Relaxed structures from a DFT study of C on Ge's site at the 90° Shockley partial in Ge (Fd-3m)

They can include metastable forms and reference structures, such as a clean host or a free molecule. Learned potentials proposed many of the starting structures, and made any amorphous part.

The defect in the dipole's cell (CGe575, charge +2), relaxed in r2SCAN:
576
Lattice="19.6782 -19.7375 0.0104 21.9969 19.7375 -0.0297 0 0 16.0607" pbc="T T T"
Ge 20.496 -16.852 0.017
Ge 22.782 -16.016 0.015
Ge 15.725 -13.565 0.012
Ge 22.691 -13.551 0.01
Ge 18.044 -12.739 0.013
Ge 24.974 -12.683 0.006
Ge 11.005 -10.297 0.014
Ge 18.014 -10.269 0.009
Ge 24.955 -10.232 0.002
Ge 20.336 -9.451 0.006
Ge 20.37 -6.984 0.007
Ge 15.728 -6.16 0.002
Ge 22.694 -6.162 0.001
Ge 8.615 -6.146 0.01
Ge 29.613 -6.121 0.01
Ge 36.312 -3.799 -0.011
Ge 8.529 -3.668 0
Ge 15.834 -3.689 0.004
Ge 22.806 -3.696 0.003
Ge 29.687 -3.644 0.021
Ge 3.829 -2.88 0.023
Ge 18.206 -2.878 0.001
Ge 25.136 -2.875 -0.008
Ge 18.527 -0.423 0.009
Ge 38.287 -0.449 -0.005
Ge 1.113 0.413 0.034
Ge 35.526 2.829 0.001
Ge 7.67 2.919 -0.003
Ge 21.157 2.874 -0.001
Ge 14.359 3.021 0.016
Ge 23.503 3.701 -0.006
Ge 37.827 3.707 -0.005
Ge 16.662 3.767 0.002
Ge 30.647 6.088 0.015
Ge 16.722 6.206 0.007
Ge 23.615 6.166 -0.004
Ge 32.991 6.936 -0.014
Ge 19.029 7.007 -0.003
Ge 25.955 6.973 -0.003
Ge 25.987 9.444 -0.004
Ge 12.156 9.46 -0.015
Ge 19.049 9.459 0.001
Ge 14.456 10.257 0.021
Ge 21.354 10.279 -0.007
Ge 28.321 10.253 0.01
Ge 21.316 12.741 -0.008
Ge 28.294 12.734 -0.003
Ge 16.718 13.503 -0.01
Ge 23.623 13.561 -0.01
Ge 23.519 16.026 -0.011
Ge 18.885 16.825 -0.006
Ge 3.481 -0.414 0.084
Ge 7.947 0.449 0.075
Ge 30.618 3.587 0.059
Ge 14.429 12.69 0.054
Ge 31.991 -2.69 0.241
Ge 13.929 0.643 0.276
C 32.51 -0.713 0.666
Ge 11.605 0.649 1.306
Ge 34.498 -0.659 1.56
Ge 11.042 3.002 1.843
Ge 12.198 -6.085 1.944
Ge 12.235 -3.579 1.877
Ge 28.912 -0.479 1.89
Ge 24.348 0.408 1.929
Ge 8.713 7.071 1.938
Ge 17.035 -16.854 2.024
Ge 19.332 -16.018 2.026
Ge 19.224 -13.557 2.018
Ge 26.119 -13.522 1.999
Ge 14.5 -12.793 2.016
Ge 21.528 -12.733 2.015
Ge 14.498 -10.297 2.01
Ge 21.497 -10.271 2.01
Ge 28.373 -10.242 1.98
Ge 16.835 -9.463 2.018
Ge 30.686 -9.487 1.997
Ge 9.839 -9.44 2.025
Ge 23.802 -9.438 2.01
Ge 30.672 -7.067 1.999
Ge 16.873 -6.982 2.022
Ge 23.835 -6.983 2.007
Ge 9.845 -6.93 2.013
Ge 19.217 -6.169 2.016
Ge 26.146 -6.166 1.999
Ge 5.033 -3.691 2.037
Ge 19.329 -3.698 2.021
Ge 26.241 -3.714 1.998
Ge 35.176 -2.991 1.989
Ge 21.678 -2.873 2.007
Ge 28.554 -2.918 2.032
Ge 7.356 -2.828 2.045
Ge 14.679 -2.816 1.989
Ge 21.977 -0.415 1.988
Ge 17.495 0.424 2.04
Ge 39.349 0.418 1.997
Ge 4.258 2.889 2.016
Ge 17.721 2.884 2.016
Ge 24.663 2.864 1.99
Ge 34.183 3.55 1.985
Ge 27.055 3.646 1.983
Ge 20.043 3.704 2.008
Ge 6.506 3.769 1.981
Ge 13.272 3.899 1.998
Ge 27.131 6.127 1.993
Ge 34.158 6.063 1.986
Ge 20.15 6.166 2.007
Ge 13.297 6.306 2.011
Ge 29.493 6.913 2.038
Ge 15.608 7.039 2.014
Ge 22.47 6.992 2.003
Ge 29.511 9.419 2.017
Ge 15.608 9.47 2.026
Ge 22.504 9.458 2.005
Ge 17.904 10.28 2.01
Ge 24.826 10.276 2.002
Ge 17.863 12.728 2.009
Ge 24.798 12.746 2.002
Ge 20.154 13.552 2.002
Ge 27.119 13.575 2.005
Ge 20.047 16.006 1.996
Ge 22.328 16.844 1.995
Ge 22.001 19.309 2.007
Ge 32.951 -6.263 2.077
Ge 15.18 -0.383 2.088
Ge 31.325 0.185 2.091
Ge 4.661 0.433 2.09
Ge 31.772 2.675 2.056
Ge 32.93 -3.838 2.162
Ge 7.077 -0.357 2.199
Ge 11.74 -0.357 3.61
Ge 35.624 0.319 3.736
Ge 11.131 -2.766 3.912
Ge 25.415 -0.422 3.948
Ge 38.099 -0.439 3.907
Ge 27.751 0.374 3.875
Ge 9.887 3.856 3.864
Ge 9.869 6.281 3.923
Ge 20.503 -16.85 4.033
Ge 22.786 -16.013 4.034
Ge 15.712 -13.592 4.019
Ge 22.682 -13.557 4.023
Ge 18.034 -12.757 4.022
Ge 24.972 -12.728 4.017
Ge 11.004 -10.31 4.026
Ge 18.014 -10.285 4.02
Ge 24.934 -10.28 4.014
Ge 20.336 -9.461 4.017
Ge 27.228 -9.465 3.997
Ge 13.331 -9.433 4.009
Ge 20.377 -6.994 4.017
Ge 27.232 -7.035 4.007
Ge 13.349 -6.927 3.987
Ge 29.542 -6.307 4.01
Ge 22.698 -6.163 4.012
Ge 8.684 -6.059 4.032
Ge 15.711 -6.132 4.027
Ge 29.576 -3.903 4.02
Ge 22.813 -3.7 4.008
Ge 36.309 -3.735 4.03
Ge 15.79 -3.648 4.036
Ge 8.671 -3.536 4.026
Ge 3.801 -2.89 4.035
Ge 18.184 -2.862 4.029
Ge 25.137 -2.877 3.998
Ge 3.466 -0.424 4.041
Ge 1.137 0.422 4.015
Ge 20.883 0.415 4.032
Ge 28.185 2.805 4.014
Ge 35.461 2.803 3.968
Ge 14.294 2.911 3.983
Ge 21.172 2.874 4.013
Ge 7.618 3.019 4.016
Ge 16.606 3.714 4.018
Ge 23.52 3.696 4
Ge 37.787 3.671 3.987
Ge 16.699 6.17 4.021
Ge 23.628 6.167 4.006
Ge 32.997 6.915 4.006
Ge 19.01 6.983 4.012
Ge 25.972 6.975 4
Ge 12.158 7.078 4.014
Ge 19.038 9.439 4.012
Ge 12.148 9.499 4.018
Ge 26.007 9.457 4.005
Ge 14.459 10.266 4.034
Ge 21.343 10.268 4.012
Ge 28.345 10.287 4.014
Ge 21.307 12.73 4.01
Ge 28.341 12.787 4.008
Ge 16.704 13.549 4.01
Ge 23.612 13.551 4.007
Ge 23.5 16.012 4.002
Ge 18.888 16.857 3.991
Ge 18.509 -0.406 4.088
Ge 14.034 0.447 4.066
Ge 30.642 3.49 4.105
Ge 30.661 6.022 4.052
Ge 14.433 12.695 4.062
Ge 31.813 -3.029 4.198
Ge 8.041 0.629 4.302
Ge 31.322 -0.652 4.576
Ge 10.354 0.638 5.344
Ge 28.997 -0.637 5.694
Ge 34.887 -0.44 5.938
Ge 39.302 0.404 5.925
Ge 10.92 2.981 5.872
Ge 16.998 -16.865 6.03
Ge 19.307 -16.033 6.036
Ge 19.211 -13.568 6.034
Ge 26.116 -13.509 6.04
Ge 14.544 -12.747 6.026
Ge 21.518 -12.745 6.032
Ge 14.521 -10.267 6.013
Ge 21.486 -10.281 6.029
Ge 28.38 -10.256 6.001
Ge 9.839 -9.451 6.035
Ge 23.791 -9.455 6.021
Ge 30.681 -9.459 6.037
Ge 16.854 -9.45 6.025
Ge 16.889 -6.977 6.022
Ge 23.818 -7.001 6.023
Ge 30.675 -7.038 6.044
Ge 9.844 -6.943 6.035
Ge 19.231 -6.167 6.022
Ge 26.125 -6.195 6.014
Ge 12.191 -6.094 6.011
Ge 26.2 -3.753 6.012
Ge 5.017 -3.712 6.032
Ge 19.35 -3.701 6.023
Ge 12.221 -3.59 5.987
Ge 28.507 -3.005 5.997
Ge 21.699 -2.872 6.017
Ge 35.162 -2.908 6.033
Ge 7.319 -2.823 6.022
Ge 22.023 -0.418 6.021
Ge 24.372 0.415 5.989
Ge 4.262 2.901 6.031
Ge 17.707 2.88 6.029
Ge 24.656 2.873 6.012
Ge 13.231 3.746 5.998
Ge 20.04 3.697 6.017
Ge 27.03 3.673 6.008
Ge 34.3 3.654 6.016
Ge 6.517 3.791 6.045
Ge 27.122 6.144 6.013
Ge 34.223 6.132 6.011
Ge 13.264 6.194 6.007
Ge 20.147 6.163 6.02
Ge 29.483 6.924 6.034
Ge 8.728 7.047 5.958
Ge 15.57 7 6.026
Ge 22.472 6.982 6.014
Ge 15.587 9.445 6.041
Ge 22.503 9.449 6.017
Ge 29.508 9.424 6.02
Ge 17.891 10.258 6.014
Ge 24.826 10.263 6.014
Ge 17.857 12.707 6.006
Ge 24.792 12.733 6.012
Ge 20.143 13.559 6.011
Ge 27.113 13.555 6.015
Ge 20.042 16.022 6.006
Ge 22.33 16.851 6.006
Ge 22.003 19.318 5.973
Ge 32.976 -6.266 6.094
Ge 14.633 -2.815 6.068
Ge 6.796 -0.384 6.134
Ge 4.491 0.43 6.074
Ge 17.323 0.431 6.095
Ge 31.984 2.774 6.136
Ge 32.953 -3.849 6.165
Ge 14.897 -0.346 6.204
Ge 32.602 0.364 6.404
Ge 10.224 -0.39 7.625
Ge 28.013 0.335 7.828
Ge 10.852 -2.804 7.919
Ge 25.567 -0.432 7.946
Ge 36.033 0.389 7.917
Ge 9.888 3.841 7.914
Ge 20.488 -16.855 8.046
Ge 22.775 -16.022 8.046
Ge 15.725 -13.564 8.042
Ge 22.683 -13.559 8.04
Ge 18.044 -12.738 8.043
Ge 24.966 -12.695 8.037
Ge 11.008 -10.301 8.046
Ge 18.015 -10.268 8.039
Ge 24.941 -10.249 8.033
Ge 13.342 -9.458 8.024
Ge 20.337 -9.45 8.036
Ge 27.244 -9.432 8.008
Ge 13.377 -6.968 8.001
Ge 20.374 -6.983 8.037
Ge 27.265 -6.99 8.024
Ge 15.731 -6.16 8.032
Ge 22.699 -6.161 8.031
Ge 29.571 -6.189 8.045
Ge 8.615 -6.149 8.04
Ge 36.313 -3.791 8.01
Ge 8.528 -3.67 8.031
Ge 15.837 -3.688 8.033
Ge 22.817 -3.694 8.031
Ge 18.211 -2.878 8.029
Ge 25.152 -2.874 8.02
Ge 18.536 -0.423 8.033
Ge 38.329 -0.433 7.989
Ge 20.876 0.416 8.005
Ge 28.224 2.805 7.983
Ge 35.512 2.824 8.03
Ge 7.669 2.919 8.028
Ge 21.164 2.873 8.026
Ge 14.358 3.024 8.047
Ge 23.513 3.696 8.02
Ge 37.816 3.706 8.025
Ge 16.66 3.774 8.033
Ge 30.657 6.074 8.044
Ge 16.718 6.215 8.038
Ge 23.62 6.162 8.024
Ge 9.861 6.264 7.968
Ge 32.998 6.93 8.017
Ge 12.161 7.04 8.011
Ge 19.026 7.011 8.025
Ge 25.963 6.966 8.024
Ge 25.99 9.438 8.025
Ge 12.155 9.462 8.018
Ge 19.045 9.464 8.027
Ge 28.327 10.237 8.036
Ge 21.351 10.283 8.022
Ge 21.311 12.745 8.02
Ge 28.297 12.723 8.025
Ge 16.717 13.51 8.014
Ge 23.619 13.564 8.019
Ge 23.516 16.029 8.017
Ge 18.888 16.836 8.017
Ge 29.607 -3.744 8.055
Ge 3.826 -2.879 8.052
Ge 3.471 -0.414 8.113
Ge 1.097 0.41 8.062
Ge 7.944 0.448 8.107
Ge 30.629 3.573 8.075
Ge 14.456 10.259 8.057
Ge 14.429 12.691 8.094
Ge 31.913 -2.988 8.2
Ge 13.928 0.645 8.305
Ge 32.463 -0.644 8.706
Ge 11.605 0.65 9.336
Ge 34.774 -0.632 9.735
Ge 12.235 -3.581 9.907
Ge 24.358 0.404 9.949
Ge 11.042 3.003 9.874
Ge 19.221 -13.558 10.049
Ge 26.117 -13.524 10.03
Ge 14.498 -12.796 10.049
Ge 21.527 -12.735 10.046
Ge 14.498 -10.299 10.041
Ge 21.495 -10.272 10.042
Ge 28.373 -10.244 10.013
Ge 16.835 -9.464 10.049
Ge 30.687 -9.487 10.033
Ge 23.8 -9.439 10.042
Ge 30.678 -7.067 10.041
Ge 23.833 -6.983 10.04
Ge 9.845 -6.933 10.044
Ge 19.218 -6.169 10.045
Ge 26.143 -6.166 10.033
Ge 12.198 -6.087 9.975
Ge 19.333 -3.698 10.049
Ge 26.244 -3.711 10.036
Ge 35.212 -3.016 10.038
Ge 21.683 -2.874 10.035
Ge 14.68 -2.816 10.017
Ge 28.843 -0.45 9.997
Ge 21.983 -0.416 10.011
Ge 39.335 0.417 10.035
Ge 4.255 2.888 10.046
Ge 17.723 2.885 10.042
Ge 24.67 2.86 10.019
Ge 34.167 3.533 10.031
Ge 27.063 3.641 10.013
Ge 20.046 3.705 10.034
Ge 6.505 3.768 10.012
Ge 13.272 3.901 10.028
Ge 27.135 6.122 10.023
Ge 34.156 6.052 10.023
Ge 20.15 6.167 10.033
Ge 13.297 6.308 10.043
Ge 15.606 7.046 10.05
Ge 22.472 6.991 10.029
Ge 8.713 7.069 9.97
Ge 29.514 9.407 10.05
Ge 22.503 9.458 10.032
Ge 17.904 10.281 10.038
Ge 24.826 10.275 10.029
Ge 17.862 12.727 10.035
Ge 24.796 12.746 10.03
Ge 20.151 13.557 10.032
Ge 27.119 13.572 10.031
Ge 20.046 16.012 10.023
Ge 22.328 16.847 10.025
Ge 21.99 19.31 10.042
Ge 17.027 -16.853 10.055
Ge 19.327 -16.019 10.057
Ge 9.84 -9.444 10.056
Ge 16.874 -6.982 10.052
Ge 32.966 -6.27 10.14
Ge 5.031 -3.692 10.065
Ge 28.557 -2.91 10.077
Ge 7.353 -2.829 10.075
Ge 15.182 -0.383 10.114
Ge 4.65 0.431 10.122
Ge 17.499 0.424 10.063
Ge 29.501 6.895 10.076
Ge 15.605 9.479 10.067
Ge 32.945 -3.847 10.215
Ge 7.069 -0.357 10.229
Ge 31.72 2.754 10.159
Ge 31.14 0.346 10.504
Ge 11.743 -0.357 11.638
Ge 11.131 -2.766 11.941
Ge 35.685 0.349 11.865
Ge 27.66 0.387 11.946
Ge 9.887 3.856 11.895
Ge 24.972 -12.728 12.048
Ge 24.934 -10.28 12.046
Ge 20.335 -9.462 12.049
Ge 27.229 -9.463 12.029
Ge 13.33 -9.435 12.04
Ge 20.373 -6.995 12.049
Ge 27.233 -7.033 12.04
Ge 13.349 -6.928 12.017
Ge 29.543 -6.299 12.047
Ge 22.693 -6.166 12.045
Ge 22.806 -3.705 12.042
Ge 25.128 -2.883 12.036
Ge 25.353 -0.425 12.003
Ge 38.119 -0.439 11.983
Ge 35.466 2.821 12.017
Ge 14.295 2.91 12.012
Ge 21.171 2.875 12.04
Ge 7.619 3.019 12.046
Ge 16.608 3.712 12.046
Ge 23.52 3.696 12.026
Ge 37.793 3.678 12.025
Ge 23.628 6.167 12.033
Ge 9.869 6.282 11.955
Ge 32.992 6.913 12.042
Ge 19.011 6.983 12.04
Ge 25.972 6.975 12.028
Ge 12.159 7.078 12.047
Ge 19.039 9.439 12.041
Ge 26.006 9.458 12.033
Ge 21.344 10.268 12.041
Ge 28.344 10.288 12.042
Ge 21.306 12.731 12.039
Ge 28.34 12.787 12.035
Ge 23.611 13.552 12.037
Ge 23.497 16.014 12.033
Ge 18.896 16.851 12.03
Ge 20.501 -16.851 12.064
Ge 22.784 -16.013 12.064
Ge 15.714 -13.588 12.053
Ge 22.681 -13.558 12.054
Ge 18.035 -12.755 12.055
Ge 11.003 -10.311 12.06
Ge 18.013 -10.284 12.052
Ge 8.684 -6.058 12.061
Ge 15.71 -6.133 12.057
Ge 29.574 -3.894 12.067
Ge 36.334 -3.774 12.063
Ge 15.79 -3.649 12.065
Ge 8.67 -3.535 12.054
Ge 3.799 -2.89 12.065
Ge 18.184 -2.863 12.057
Ge 3.456 -0.424 12.075
Ge 18.508 -0.406 12.113
Ge 1.123 0.419 12.055
Ge 14.038 0.447 12.094
Ge 20.881 0.415 12.055
Ge 28.171 2.809 12.062
Ge 30.652 6.04 12.128
Ge 16.7 6.168 12.05
Ge 12.15 9.499 12.054
Ge 14.458 10.273 12.085
Ge 14.432 12.705 12.131
Ge 16.716 13.523 12.053
Ge 31.797 -2.986 12.243
Ge 30.627 3.514 12.223
Ge 8.042 0.629 12.331
Ge 31.251 -0.646 12.865
Ge 10.356 0.637 13.371
Ge 28.892 -0.632 13.767
Ge 10.921 2.98 13.902
Ge 14.514 -10.276 14.045
Ge 28.386 -10.247 14.033
Ge 26.12 -6.2 14.046
Ge 12.191 -6.092 14.04
Ge 12.221 -3.589 14.016
Ge 28.485 -3.008 14.042
Ge 21.688 -2.874 14.049
Ge 34.86 -0.481 14.012
Ge 24.324 0.422 14.035
Ge 39.293 0.399 13.997
Ge 24.641 2.877 14.048
Ge 13.232 3.743 14.028
Ge 20.04 3.696 14.045
Ge 27.014 3.682 14.047
Ge 34.205 6.113 14.046
Ge 13.265 6.19 14.038
Ge 20.147 6.162 14.049
Ge 27.114 6.153 14.049
Ge 22.472 6.981 14.042
Ge 8.731 7.054 13.99
Ge 22.503 9.448 14.046
Ge 24.826 10.263 14.043
Ge 17.866 12.695 14.047
Ge 24.792 12.734 14.041
Ge 20.147 13.555 14.045
Ge 27.112 13.557 14.043
Ge 20.047 16.017 14.043
Ge 22.332 16.85 14.044
Ge 21.997 19.318 14.027
Ge 17.004 -16.866 14.066
Ge 19.31 -16.034 14.068
Ge 19.212 -13.569 14.065
Ge 26.119 -13.505 14.07
Ge 14.532 -12.761 14.059
Ge 21.519 -12.745 14.063
Ge 21.486 -10.283 14.061
Ge 16.848 -9.456 14.056
Ge 23.79 -9.457 14.052
Ge 9.836 -9.445 14.066
Ge 30.687 -9.447 14.07
Ge 16.884 -6.982 14.053
Ge 23.814 -7.006 14.055
Ge 30.685 -7.022 14.079
Ge 9.844 -6.939 14.065
Ge 19.225 -6.17 14.053
Ge 26.185 -3.764 14.052
Ge 5.016 -3.711 14.061
Ge 19.341 -3.704 14.054
Ge 35.192 -2.932 14.056
Ge 7.319 -2.823 14.052
Ge 14.634 -2.815 14.097
Ge 21.99 -0.418 14.059
Ge 4.494 0.431 14.103
Ge 17.325 0.429 14.124
Ge 4.264 2.902 14.061
Ge 17.708 2.877 14.058
Ge 34.284 3.625 14.066
Ge 6.519 3.794 14.075
Ge 15.573 6.991 14.058
Ge 29.467 6.955 14.081
Ge 15.592 9.434 14.076
Ge 29.5 9.445 14.058
Ge 17.895 10.248 14.05
Ge 32.966 -6.198 14.153
Ge 32.941 -3.75 14.243
Ge 6.798 -0.384 14.162
Ge 14.898 -0.346 14.234
Ge 31.987 2.675 14.267
Ge 32.599 0.202 14.795
Ge 10.226 -0.39 15.653
Ge 10.854 -2.803 15.948
Ge 27.945 0.338 15.869
Ge 9.889 3.841 15.943
Ge 27.261 -9.403 16.038
Ge 13.375 -6.968 16.031
Ge 25.522 -0.428 15.983
Ge 20.861 0.417 16.047
Ge 35.974 0.385 15.969
Ge 28.21 2.807 16.018
Ge 9.862 6.264 15.998
Ge 12.162 7.038 16.04
Ge 13.34 -9.457 16.054
Ge 27.296 -6.95 16.052
